Relaxed surfaces of Ag8BaS5 (P21/m)

Miller indices refer to the conventional cell with roughly a = 7.7 Å, b = 17.7 Å, c = 8.9 Å, beta = 107.9°. A slab's termination, or an adsorbate's site, needn't be the most stable one. Unless it was free, the lattice is the bulk crystal's, which may come from another functional.

A (21-2) slab (128 Ag, 16 Ba and 80 S atoms), relaxed in r2SCAN+rVV10 with the first 88 atoms held:
224
Lattice="9.8303 0 0 -3.9625 35.2832 0 0 0 28.9698" pbc="T T F"
S 5.672 10.702 12.173
S -1.432 28.642 12.165
S 7.269 3.885 12.258
Ag 8.082 11.13 12.359
S -0.059 21.495 12.421
S 5.229 0.697 12.507
Ba 4.091 3.848 12.453
Ag 2.34 7.404 12.495
Ba 6.629 21.486 12.471
Ag 0.043 33.863 12.466
Ag 2.311 25.774 12.559
Ag 1.748 19.878 12.738
S 2.118 15.712 12.777
Ag 0 17.004 12.839
Ag 4.915 17.004 12.839
S 4.158 19.411 12.75
S -1.432 31.965 12.809
S 1.432 2.043 12.869
Ag 8.082 14.13 12.94
S 5.672 14.598 12.927
S 7.713 18.296 12.9
Ag 7.519 8.234 13.119
Ag 9.788 0.145 13.212
Ba 3.201 12.523 13.206
Ag -2.34 26.605 13.182
Ba 5.739 30.161 13.225
S 4.602 33.311 13.17
S 0.059 12.513 13.257
Ag 1.748 22.878 13.319
S 2.561 30.123 13.42
S 1.432 5.366 13.512
S 4.158 23.307 13.505
S 5.229 6.75 13.679
Ag 0.538 9.727 13.672
Ag 7.549 2.001 13.803
Ag 0.506 28.484 13.766
S -2.118 24.284 14.06
Ag 2.311 34.479 14.244
Ag 3.424 0.787 14.289
Ag 7.549 5.056 14.395
Ag 4.005 8.73 14.431
Ag 0.506 31.514 14.352
Ag -0.043 6.999 14.539
Ag 2.34 17.537 14.457
Ag 0 25.506 14.485
Ag 4.915 25.506 14.485
Ag -2.34 33.475 14.513
Ag 6.243 10.673 14.575
Ag -0.506 19.499 14.618
Ag 0.538 14.942 14.681
Ag 7.519 16.534 14.726
S 2.118 26.728 14.91
Ag 6.243 13.728 15.167
Ag -0.506 22.528 15.204
Ag 3.424 6.002 15.298
S 8.564 8.979 15.291
S 2.53 10.363 15.458
S 5.672 27.706 15.465
S 7.269 20.889 15.55
S 3.903 3.216 15.713
Ba 4.091 20.852 15.745
Ag -1.748 28.135 15.651
Ba 0.761 3.207 15.763
Ag 4.005 15.584 15.758
S 5.229 17.701 15.8
Ag 2.34 24.408 15.788
Ag 6.274 7.495 15.851
S 8.121 1.131 16.043
Ag 5.71 1.599 16.03
S 2.53 13.686 16.101
S 2.118 32.716 16.07
Ag 0 34.008 16.131
Ag 4.915 34.008 16.131
S 1.845 0.017 16.193
S 1.432 19.047 16.161
Ag -1.748 31.134 16.232
S 5.672 31.602 16.219
Ag -2.311 25.238 16.411
Ag 1.623 8.325 16.475
Ba -0.129 11.881 16.517
S -1.266 15.032 16.463
Ag -0.043 17.149 16.504
S 0.059 29.517 16.549
Ba 3.201 29.527 16.499
Ag 5.71 4.599 16.611
S 6.524 11.844 16.712
S 8.121 5.027 16.797
S 1.432 22.37 16.805
S 2.146 9.128 7.232
S 4.719 16.701 7.325
S -2.785 27.333 7.657
Ag 0.05 10.018 7.869
Ag 0.773 7.214 8.174
Ag 5.892 18.701 8.163
Ag -0.595 27.766 8.445
Ag 3.116 18.014 8.454
S -2.092 20.169 8.496
Ag 6.628 16.043 8.596
Ag 2.575 11.074 8.732
S 8.2 11.448 8.737
Ag 3.594 15.136 8.807
Ag 5.773 21.517 8.846
S 3.563 22.472 8.854
Ag -2.372 25.35 8.856
S 1.462 28.941 8.919
S 8.206 1.686 8.963
S 0.072 4.928 8.954
Ag 3.375 8.126 9.039
Ag 4.664 24.804 9.025
Ag 3.012 34.953 8.988
Ag 0.155 0.158 9.059
Ag 1.803 3.141 9.245
Ag 3.841 29.533 9.241
Ba 6.724 4.457 9.266
Ba 0.334 22.064 9.374
S -1.932 34.016 9.386
S 4.121 2.561 9.547
S 1.293 19.043 9.505
S -1.309 14.966 9.565
Ag 0.035 16.963 9.595
S 1.674 33.057 9.64
Ag 4.359 0.114 9.694
Ag 5.753 27.464 9.7
Ag 4.005 32.311 9.655
Ag 7.633 9.392 9.794
Ba -0.945 31.06 9.849
S 2.856 13.177 9.965
Ag 2.879 26.96 9.971
S 5.79 30.724 10.027
Ag 2.045 5.753 10.15
Ba 6.013 12.938 10.119
S -2.432 23.421 10.225
S 4.379 6.33 10.302
S 1.237 24.992 10.328
Ag 0.247 11.208 10.437
Ag 3.69 20.352 10.441
Ag -1.85 18.967 10.543
S 7.763 7.241 10.826
Ag 0.124 8.295 11.027
Ag 2.057 0.48 11.14
Ag 0.648 14.063 11.052
Ag -0.127 26.884 11.128
Ag 9.314 2.316 11.166
Ag 2.402 17.532 11.169
Ag 3.595 23.217 11.159
Ag -3.623 33.323 11.165
Ag 7.404 16.313 11.35
Ag 1.837 29.28 11.302
Ag 5.085 8.451 11.371
Ag 5.95 25.018 11.494
S 2.034 9.763 11.585
Ag 3.564 35.142 11.616
Ag -0.34 5.299 11.661
S 4.655 27.087 11.854
Ag -0.558 24.23 11.996
Ag 2.324 32.174 11.952
S 5.081 23.796 16.916
Ag 0.586 26.659 16.993
Ag 7.471 18.99 17.144
Ag 4.303 10.424 17.304
Ag 6.297 15.963 17.342
Ag 4.047 26.036 17.278
S 1.921 5.971 17.387
Ag 3.294 17.632 17.547
Ag -2.363 22.457 17.52
Ag 8.699 7.292 17.593
Ag 2.441 34.706 17.605
Ag 4.493 13.428 17.806
Ag -2.345 33.486 17.82
Ag 3.341 1.59 17.921
Ag 3.84 7.42 17.945
Ag 6.264 27.863 17.882
Ag 1.854 15.042 17.995
Ag 0.06 23.994 17.962
S 6.025 8.493 18.146
Ag 1.869 32.059 18.433
Ag 3.705 4.479 18.511
Ag 6.155 30.805 18.534
S -0.427 9.42 18.68
S -1.19 25.987 18.659
S 2.521 27.408 18.708
Ag 1.921 9.957 18.806
Ag 6.291 24.982 18.813
Ba 7.803 2.794 18.857
S 1.132 2.534 18.992
Ba 0.828 20.037 19.035
S 4.008 20.34 18.989
Ag 6.162 6.336 19.167
Ag 5.427 18.246 19.194
Ag 4.373 22.872 19.248
Ag -0.403 15.761 19.307
S 5.342 0.792 19.421
S -0.118 13.284 19.404
S -1.822 17.962 19.376
Ag 0.033 34.092 19.394
Ag 6.365 20.817 19.508
S -1.153 31.988 19.456
S 1.933 17.061 19.577
Ba -0.176 28.9 19.579
Ba 7.054 11.293 19.693
Ag 2.142 12.544 19.782
Ag 3.879 15.72 19.84
Ag 0.572 7.597 19.92
S -1.404 22.087 19.868
S 3.88 10.779 20.033
Ag 6.816 15.936 19.992
Ag 3.386 25.541 19.96
Ag 4.171 29.36 20.035
Ag 0.404 0.56 20.134
S 5.481 13.993 20.079
S 6.527 28.796 20.147
S 5.591 4.277 20.215
Ag 1.386 4.638 20.224
Ag 3.249 34.895 20.334
S 2.225 30.747 20.399
Ag -2.983 32.984 20.53
Ag 4.066 32.233 20.687
Ag 3.172 8.502 20.804
Ag 6.697 23.314 20.952
Ag 5.746 26.661 20.968
Ag 3.903 5.704 21.072
S 4.778 24.536 21.643
S 5.169 34.247 21.599
S 1.803 6.584 21.723

A (14-2) slab (128 Ag, 16 Ba and 80 S atoms), relaxed in r2SCAN+rVV10 with the first 87 atoms held:
224
Lattice="15.3372 0 0 4.6875 24.4065 0 0 0 27.9185" pbc="T T F"
S 5.891 0.827 11.688
S 5.916 5.114 11.746
Ag 10.287 9.134 11.843
S 2.545 2.894 12.007
S 13.352 4.702 12.113
Ag 2.755 5.334 12.114
S 9.998 3.078 12.236
Ba 12.25 12.465 12.257
S 6.296 14.828 12.279
Ag 12.707 19.698 12.309
Ag 7.551 10.215 12.354
Ba 4.233 12.331 12.392
Ag 16.234 20.766 12.418
Ag 11.286 22.394 12.358
Ag 15.337 6.145 12.476
S 14.179 15.058 12.461
Ag 3.79 15.932 12.534
Ag 17.681 18.349 12.476
S 5.845 21.639 12.491
Ag 7.786 2.076 12.598
Ag 8.739 14.304 12.594
Ag 7.317 17 12.643
Ba 15.791 24.366 12.561
S 5.339 9.213 12.716
S 13.729 21.87 12.673
Ba 7.775 24.233 12.695
Ag 12.582 6.957 12.838
S 1.985 7.589 12.839
S 12.792 9.397 12.945
Ag 5.05 3.157 13.109
S 9.422 7.177 13.207
S 9.446 11.464 13.265
Ag 5.099 18.717 13.285
Ag 7.726 4.986 13.498
Ag 15.236 9.085 13.471
S 16.799 11.226 13.504
Ag 15.727 13.432 13.491
S 8.259 19.087 13.503
Ag 18.971 21.285 13.496
Ag 10.07 17.336 13.643
Ag 14.947 1.067 13.654
Ag 4.974 5.988 13.826
S 15.696 18.722 13.917
Ag 10.917 4.631 14.001
Ag 13.261 16.834 14.001
S 10.826 14.946 14.086
Ag 1.523 3.274 14.177
Ag 6.887 8.195 14.349
Ag 16.452 16.333 14.36
Ag 6.598 0.177 14.532
Ag 14.108 4.276 14.505
Ag 7.551 12.384 14.507
S 2.925 14.582 14.5
Ag 10.794 20.236 14.512
S 9.722 22.442 14.499
Ag 6.086 14.952 14.718
S 17.075 22.204 14.738
S 12.412 2.085 14.796
Ag 1.446 6.105 14.893
S 13.729 24.272 15.058
S 4.511 1.673 15.164
Ag 9.252 2.305 15.165
S 1.158 0.049 15.287
Ba 3.409 9.436 15.307
S 12.792 11.799 15.33
Ag 14.047 7.187 15.405
Ba 10.73 9.302 15.442
Ag 3.867 16.669 15.36
Ag 17.783 19.365 15.409
Ag 6.497 3.117 15.527
S 5.339 12.029 15.512
Ag 8.84 15.32 15.527
Ag 7.394 17.737 15.469
S 12.342 18.611 15.542
Ag 15.236 11.275 15.645
Ag 10.287 12.903 15.585
Ba 6.951 21.338 15.611
Ag 18.971 23.453 15.649
Ag 13.814 13.971 15.694
S 4.888 18.841 15.724
Ba 14.272 21.204 15.746
S 11.835 6.184 15.767
Ag 3.742 3.928 15.889
S 8.482 4.56 15.89
S 3.952 6.368 15.996
Ag 11.547 0.128 16.16
S 15.918 4.148 16.257
S 11.883 20.606 7.523
S 5.425 21.426 7.563
S 6.662 13.244 7.763
Ag 13.024 22.718 7.823
Ag 6.17 23.639 7.945
S 7.443 4.216 8.331
Ag 9.823 19.542 8.43
S 2.674 1.218 8.493
Ag 8.517 2.128 8.475
S 14.821 8.248 8.589
S 14.854 3.727 8.748
Ag 4.629 12.507 8.724
Ag 8.615 6.461 8.763
Ag 6.944 10.951 8.762
Ag 18.942 22.261 8.807
S 9.662 0.05 8.857
S 11.194 5.854 8.895
Ag 13.588 10.423 8.929
Ag 1.417 5.107 9.022
Ag 16.438 10.011 8.987
Ag 8.537 13.849 9.022
S 3.494 6.306 9.073
S 6.868 8.437 9.072
Ag 3.691 8.746 9.073
S 15.104 17.875 9.075
Ag 7.322 21.327 9.076
Ag 11.653 8.174 9.329
Ag 9.073 9.286 9.275
Ba 5.856 15.979 9.307
S 7.933 18.281 9.273
Ag 8.739 23.882 9.393
Ba 4.676 3.378 9.479
Ag 13.896 5.996 9.548
Ag 12.906 19.414 9.452
S 11.092 10.567 9.64
Ag 16.695 13.092 9.602
Ba 13.142 15.512 9.556
Ag 15.95 20.051 9.569
Ag 11.041 21.816 9.563
Ag 0.522 1.26 9.745
Ba 12.06 3.021 9.71
S 14.278 12.66 9.681
S 3.129 11.017 9.76
Ag 17.393 17.288 9.786
S 3.065 14.847 10.085
Ag 13.985 22.06 10.246
S 16.905 22.153 10.234
Ag 7.675 0.102 10.288
Ag 9.341 16.609 10.323
Ag 16.689 7.569 10.359
S 10.346 14.373 10.432
Ag 8.426 4.082 10.592
Ag 9.068 11.808 10.686
Ag 18.672 20.433 10.767
S 8.995 21.919 10.873
Ag 14.036 8.555 10.953
S 4.294 18.175 10.954
Ag 10.358 6.187 11.169
Ag 4.681 7.33 11.202
Ag 6.855 19.595 11.191
Ag 7.689 7.528 11.346
S 11.731 17.773 11.262
S 13.918 0.98 11.364
Ag 15.531 3.518 11.353
Ag 15.482 11.293 11.435
Ag 9.957 19.607 11.412
Ag 19.793 23.305 11.432
Ag 16.412 15.287 11.487
Ag 14.918 17.963 11.611
S 15.976 8.415 16.342
Ag 11.597 15.649 16.423
Ag 10.097 18.274 16.466
Ag 11.03 22.297 16.532
Ag 6.335 5.79 16.569
S 7.898 8.288 16.606
Ag 6.723 10.379 16.604
Ag 16.524 14.067 16.586
S 14.751 15.978 16.623
Ag 14.091 1.746 16.687
Ag 4.325 14.08 16.841
Ag 1.757 1.881 16.879
Ag 11.448 3.062 16.857
S 6.844 15.514 17.034
S 17.523 11.748 17.083
Ag 8.01 0.21 17.219
Ag 7.908 13.329 17.27
Ag 13.445 5.125 17.365
Ag 17.334 22.024 17.4
Ag 14.031 9.267 17.456
S 16.127 19.325 17.52
Ag 5.476 1.501 17.575
S 9.558 11.574 17.738
Ag 17.138 17.104 17.665
S 8.112 18.81 17.886
Ag 5.969 8.001 18.244
Ag 9.101 16.359 18.234
S 8.221 22.596 18.21
Ba 9.776 6.319 18.311
S 15.315 23.244 18.316
Ag 9.968 20.359 18.37
S 12.247 21.187 18.355
Ag 15.582 11.74 18.507
Ag 10.755 13.54 18.45
Ag 13.677 14.42 18.471
Ba 13.287 18.283 18.489
Ag 7.907 3.242 18.567
Ba 1.834 5.833 18.584
S 11.874 9.131 18.585
Ag 2.435 9.755 18.571
S 3.14 15.395 18.716
Ba 5.299 17.697 18.725
Ag 12.654 0.096 18.778
Ag 3.157 0.482 18.817
Ag 10.077 1.211 18.824
Ag 5.114 4.066 18.799
S 14.893 0.907 18.94
S 3.032 2.895 18.859
Ag 3.798 12.329 18.92
S 11.39 15.828 18.928
Ag 17.979 19.869 18.863
Ag 10.399 23.429 19.038
S 10.691 3.521 19.128
S 6.943 5.549 19.174
Ag 12.864 11.285 19.199
Ag 7.526 11.486 19.183
Ag 6.531 21.307 19.2
Ag 19.513 22.817 19.196
Ag 13.227 2.907 19.288
Ag 13.178 7.23 19.283
S 7.189 0.939 19.368
S 3.826 8.039 19.491
Ag 16.455 14.214 19.479
S 14.356 5.209 19.671
Ag 4.997 10.038 20.036
S 4.509 20.502 20.117
S 14.386 12.925 20.261
S 5.686 12.269 20.436

A (12-1) slab (64 Ag, 8 Ba and 40 S atoms), relaxed in r2SCAN+rVV10 with the first 52 atoms held:
112
Lattice="9.8303 0 0 1.9053 21.9072 0 0 0 28.9877" pbc="T T F"
Ag 2.281 0.133 12.499
S 3.75 5.233 12.535
Ag 6.406 1.436 12.613
S 3.338 11.216 12.555
Ag 4.245 13.493 12.565
Ag 2.411 18.043 12.599
S 4.023 15.959 12.829
S 10.026 6.295 12.904
Ba 7.644 19.783 12.872
S 4.466 19.662 13.029
Ag 7.616 6.718 13.104
Ag 9.455 10.541 13.203
S 7.134 12.376 13.328
S 10.303 21.582 13.314
Ag 3.557 2.836 13.37
Ag 9.424 13.953 13.497
Ag 8.208 3.853 13.583
Ba 2.667 8.273 13.59
S 5.809 8.304 13.55
S 7.577 16.582 13.765
Ag 9.873 1.523 13.864
Ag 9.988 16.881 14.124
S 4.602 0.713 14.244
Ag 1.863 12.211 14.207
Ag 5.33 10.978 14.435
Ag 2.411 20.483 14.488
Ag 5.362 5.532 14.611
Ag 2.443 15.037 14.663
S 1.266 3.394 14.855
Ag 5.911 13.804 14.892
Ag 7.616 9.133 14.975
Ag 5.825 2.584 15.235
S 10.026 9.432 15.334
Ag 7.49 0.254 15.516
S 1.964 17.71 15.549
Ba 5.106 17.741 15.508
Ag 8.179 12.061 15.602
Ag 2.311 1.271 15.729
S 7.3 4.433 15.785
S 10.469 13.638 15.771
Ag 8.149 15.473 15.896
Ag 9.988 19.297 15.995
S 3.307 6.352 16.07
Ba 9.959 6.231 16.227
S 7.577 19.719 16.195
S 3.75 10.055 16.27
Ag 9.292 2.672 16.486
Ag 5.362 7.971 16.5
Ag 3.528 12.521 16.533
S 4.436 14.798 16.544
Ag 3.587 3.974 16.6
S 4.023 20.781 16.563
S 2.55 15.995 7.756
S 4.43 3.622 8.077
Ag 4.118 14.338 8.411
Ag 4.17 17.844 8.373
S 3.5 20.258 8.463
Ag 5.655 5.631 8.57
S 5.674 12.561 8.926
S 6.675 17.063 8.926
Ag 5.628 21.195 9.071
Ag 1.352 14.568 9.279
Ag 6.79 14.645 9.408
Ag 6.24 2.949 9.481
S 6.966 7.413 9.55
Ag 7.567 19.222 9.544
Ag 1.673 17.384 9.624
S 7.809 21.596 10.104
Ag 3.601 4.312 10.24
Ag 3.644 12.239 10.217
Ba 11.056 21.736 10.257
Ag 7.973 5.384 10.52
Ag 4.121 1.528 10.698
S 9.486 10.375 10.723
Ag 8.589 16.736 10.703
Ag 4.016 19.538 10.7
Ag 5.2 16.692 10.828
Ba 6.505 10.213 10.945
S 1.642 1.909 10.967
S 9.474 14.259 10.962
S 8.018 2.931 11.164
Ag 5.345 6.693 11.246
S 10.221 18.649 11.231
Ag 9.562 8.116 11.433
Ag 1.155 12.257 11.406
Ag 1.752 15.283 11.952
Ag 0.991 4.05 12.081
Ag 5.872 4.059 12.1
Ag 6.816 14.739 12.227
Ag 10.805 11.248 16.816
Ag 9.817 0.033 17.134
Ag 4.919 0.05 17.109
Ag 5.85 10.958 17.21
Ag 6.552 13.761 17.677
Ag 8.088 17.874 17.651
S 7.339 7.116 17.779
S 7.608 0.849 17.948
Ag 2.524 19.31 17.897
Ag 7.913 9.356 17.99
Ba 1.381 15.803 18.029
S 4.276 2.216 18.146
S 8.057 11.747 18.093
S 8.215 15.601 18.346
Ag 1.974 2.862 18.549
S 9.682 4.004 18.704
Ba 6.68 4.23 18.706
Ag 9.686 20.411 18.666
Ag 4.206 21.843 18.867
S 10.799 18.428 19.571
Ag 9.653 1.572 19.674
Ag 2.131 20.337 20.51
S 1.411 0.375 21.072

A (12-1) slab (96 Ag, 12 Ba and 60 S atoms), relaxed in r2SCAN+rVV10 with the first 46 atoms held:
168
Lattice="9.8303 0 0 1.9053 21.9072 0 0 0 34.2904" pbc="T T F"
Ag 5.825 2.584 15.235
S 10.026 9.432 15.334
Ag 7.49 0.254 15.516
S 1.964 17.71 15.549
Ba 5.106 17.741 15.508
Ag 8.179 12.061 15.602
Ag 2.311 1.271 15.729
S 7.3 4.433 15.785
S 10.469 13.638 15.771
Ag 8.149 15.473 15.896
Ag 9.988 19.297 15.995
S 3.307 6.352 16.07
Ba 9.959 6.231 16.227
S 7.577 19.719 16.195
S 3.75 10.055 16.27
Ag 9.292 2.672 16.486
Ag 5.362 7.971 16.5
Ag 3.528 12.521 16.533
S 4.436 14.798 16.544
Ag 3.587 3.974 16.6
S 4.023 20.781 16.563
Ag 0 0 17.201
Ag 4.915 0 17.201
Ag 0.953 10.954 17.201
Ag 5.868 10.954 17.201
S 7.713 1.126 17.838
Ag 8.149 17.933 17.802
S 7.3 7.109 17.858
Ag 8.208 9.386 17.868
Ag 6.374 13.936 17.902
Ag 2.443 19.236 17.916
S 7.985 11.852 18.131
S 4.158 2.188 18.207
Ba 1.777 15.676 18.175
S 8.429 15.555 18.331
Ag 1.748 2.611 18.406
Ag 3.587 6.434 18.505
S 1.266 8.269 18.631
S 4.436 17.475 18.617
Ag 9.424 20.636 18.673
Ag 3.557 9.846 18.799
Ba 6.629 4.166 18.893
S 9.771 4.197 18.853
Ag 4.245 21.653 18.886
S 1.709 12.475 19.067
Ag 5.911 19.323 19.166
S 2.595 16.125 7.676
S 4.33 3.56 8.187
Ag 4.29 14.628 8.403
Ag 4.54 17.702 8.398
S 3.462 20.049 8.542
Ag 5.519 5.622 8.581
S 5.704 12.785 8.971
S 6.914 16.892 8.984
Ag 5.549 21.079 9.167
Ag 1.522 14.726 9.311
S 6.832 7.446 9.489
Ag 1.833 17.61 9.495
Ag 6.197 3.006 9.565
Ag 7.517 19.143 9.584
Ag 7.397 14.249 9.886
S 7.773 21.539 10.102
Ba 11.056 21.586 10.222
Ag 3.518 4.321 10.327
Ag 3.62 12.678 10.27
Ag 7.852 5.457 10.51
Ag 4.089 1.505 10.629
S 9.399 10.215 10.674
Ba 6.392 10.339 10.817
Ag 5.318 16.424 10.768
Ag 4.033 19.326 10.782
S 1.605 1.796 10.985
S 9.669 14.232 10.973
S 8.039 3.019 11.143
Ag 5.282 6.755 11.239
Ag 8.273 16.75 11.2
S 10.187 18.567 11.167
Ag 9.457 7.935 11.373
Ag 1.1 12.101 11.36
Ag 1.643 15.862 11.885
Ag 0.98 3.967 11.987
Ag 5.796 4.121 12.202
Ag 6.46 1.455 12.445
S 3.284 11.189 12.355
Ag 2.382 0.06 12.517
S 3.644 5.406 12.534
Ag 6.632 14.69 12.579
S 4.011 15.959 12.763
S 9.983 6.15 12.899
Ag 3.909 13.531 12.893
Ag 2.18 18.476 12.86
Ba 7.725 19.877 12.967
Ag 9.457 10.291 13.113
S 4.536 19.598 13.097
Ag 7.573 6.714 13.197
S 7.153 12.329 13.31
S 10.325 21.616 13.278
Ag 3.454 2.879 13.353
S 5.79 8.407 13.476
Ag 9.676 14.015 13.454
Ag 8.232 3.847 13.575
Ba 2.639 8.24 13.639
Ag 9.954 1.584 13.724
S 7.571 16.722 13.763
S 4.673 0.784 14.085
Ag 9.931 16.957 14.201
Ag 1.798 11.983 14.284
Ag 5.284 10.908 14.351
Ag 2.437 20.724 14.586
Ag 5.326 5.528 14.674
Ag 2.359 15.136 14.662
S 1.292 3.412 14.902
Ag 7.589 9.119 15.013
Ag 5.871 13.594 15.038
Ag 4.128 12.688 19.397
S 10.414 18.486 19.414
Ag 5.893 8.229 19.451
Ag 9.294 6.787 19.853
Ag 6.457 16.556 19.941
Ag 6.549 10.931 20.056
S 7.081 21.2 20.125
Ag 9.372 1.925 20.226
Ag 9.847 9.791 20.197
S 4.065 5.156 20.533
Ag 1.901 20.263 20.548
Ag 1.577 4.791 20.661
S 5.943 13.574 20.762
Ba 9.083 13.741 20.827
Ag 2.14 7.799 20.91
Ag 3.904 18.116 20.929
S 1.342 0.334 20.986
Ag 4.062 15.144 21.047
S 4.626 9.578 21.072
Ag 8.058 19.069 21.11
Ag 2.216 11.489 21.244
Ag 7.569 0.043 21.398
S 1.695 15.662 21.432
S 7.182 2.468 21.519
Ba 4.047 2.123 21.62
S 7.624 6.138 21.771
Ag 4.977 7.071 21.831
Ag 7.702 8.56 21.813
S 8.415 10.869 22.049
S 8.007 16.697 21.971
Ag 5.376 20.505 21.955
Ag 10.83 17.936 22.232
Ag 9.125 3.97 22.323
Ag 9.791 6.878 22.684
Ag 6.278 15.266 22.944
Ag 10.535 9.69 22.997
Ag 2.27 13.867 22.973
S 1.437 3.063 23.196
Ag 6.19 18.083 23.214
S 3.709 18.875 23.222
S 10.116 20.158 23.198
Ba 5.339 11.725 23.314
S 2.223 7.677 23.39
Ag 2.054 5.298 23.453
Ag 7.874 21.131 23.503
S 2.341 11.563 23.665
Ag 3.704 16.459 23.707
Ba 0.781 0.145 23.931
S 3.826 0.144 24.145
Ag 8.72 18.658 24.587
S 4.75 14.456 24.691
Ag 6.141 19.975 25.365
Ag 5.997 16.334 25.572
S 7.245 18.139 26.407

A (001) slab (64 Ag, 8 Ba and 40 S atoms), relaxed in r2SCAN+rVV10 with the first 58 atoms held:
112
Lattice="7.7903 0 0 0 17.3199 0 0 0 32.7273" pbc="T T F"
Ag 0 0 12.132
Ag 0 8.66 12.132
S 4.588 2.637 12.36
S 4.588 6.022 12.36
S 6.672 12.99 12.724
Ag 5.622 10.334 12.788
Ag 5.622 15.646 12.788
Ag 6.952 2.787 13.214
Ag 6.952 5.873 13.214
Ag 2.471 9.491 13.39
Ag 2.471 16.489 13.39
S 1.237 1.28 13.861
S 1.237 7.38 13.861
Ag 4.738 0.839 13.985
Ag 4.738 7.821 13.985
Ag 0.333 11.462 13.965
Ag 0.333 14.518 13.965
Ba 2.673 4.33 14.271
Ba 3.908 12.99 14.575
Ag 7.294 8.763 15.11
Ag 7.294 17.217 15.11
S 5.048 9.907 15.222
S 5.048 16.073 15.222
S 7.437 4.33 15.315
Ag 5.68 2.774 16.028
Ag 5.68 5.886 16.028
S 1.647 11.006 15.989
S 1.647 14.974 15.989
Ag 2.5 0 16.364
Ag 2.5 8.66 16.364
S 3.353 2.346 16.738
S 3.353 6.314 16.738
Ag 7.111 11.434 16.699
Ag 7.111 14.546 16.699
S 5.354 12.99 17.412
S 7.742 1.247 17.505
S 7.742 7.413 17.505
Ag 5.497 0.103 17.618
Ag 5.497 8.557 17.618
Ba 1.092 4.33 18.152
Ba 2.328 12.99 18.456
Ag 0.263 9.499 18.742
Ag 0.263 16.481 18.742
Ag 4.667 2.802 18.762
Ag 4.667 5.858 18.762
S 3.763 9.94 18.867
S 3.763 16.04 18.867
Ag 2.529 0.831 19.338
Ag 2.529 7.829 19.338
Ag 5.838 11.447 19.513
Ag 5.838 14.533 19.513
Ag 7.169 1.674 19.939
Ag 7.169 6.986 19.939
S 6.119 4.33 20.003
S 0.412 11.297 20.367
S 0.412 14.682 20.367
Ag 5 0 20.595
Ag 5 8.66 20.595
S 2.093 9.142 7.892
Ag 1.476 11.429 8.313
S 6.22 2.332 8.479
S 5.959 6.547 8.523
Ag 4.04 7.913 8.459
Ag 0.001 8.186 8.593
Ag 1.661 15.664 8.673
S 0.493 13.511 8.768
S 2.703 0.595 8.924
Ag 0.312 0.85 8.907
Ba 4.178 4.208 9.666
Ba 5.32 13.041 10.028
Ag 7.706 3.319 10.074
Ag 2.661 9.689 10.215
Ag 7.458 6.1 10.432
S 6.644 10.046 10.419
S 6.483 16.051 10.45
Ag 5.628 1.149 10.641
Ag 3.631 16.444 10.618
Ag 5.17 8.049 11.026
Ag 0.784 11.75 11.123
Ag 0.803 14.643 11.173
Ag 2.23 1.547 11.323
S 1.412 4.627 11.357
Ag 2.366 7.117 11.366
S 3.2 11.294 11.925
S 3.147 14.525 12.035
S 1.853 5.865 20.692
S 1.8 2.634 20.803
Ag 2.77 10.207 21.404
S 3.588 13.287 21.37
Ag 2.634 15.777 21.361
Ag 4.216 3.09 21.605
Ag 4.197 5.983 21.555
Ag 7.62 16.709 21.702
Ag 1.369 7.784 22.109
Ag 7.162 9.809 22.086
S 6.146 1.386 22.308
S 6.307 7.391 22.278
Ag 5.332 14.76 22.295
Ag 2.339 1.029 22.512
Ba 7.47 4.381 22.699
Ag 5.084 11.979 22.654
Ba 0.822 12.868 23.061
S 2.297 9.255 23.803
Ag 4.688 9.51 23.821
S 4.507 4.851 23.959
Ag 3.34 7.004 24.054
Ag 4.999 16.846 24.134
S 6.571 10.992 24.249
S 6.831 15.207 24.204
Ag 0.96 16.573 24.268
Ag 3.525 2.769 24.414
S 2.907 0.482 24.835
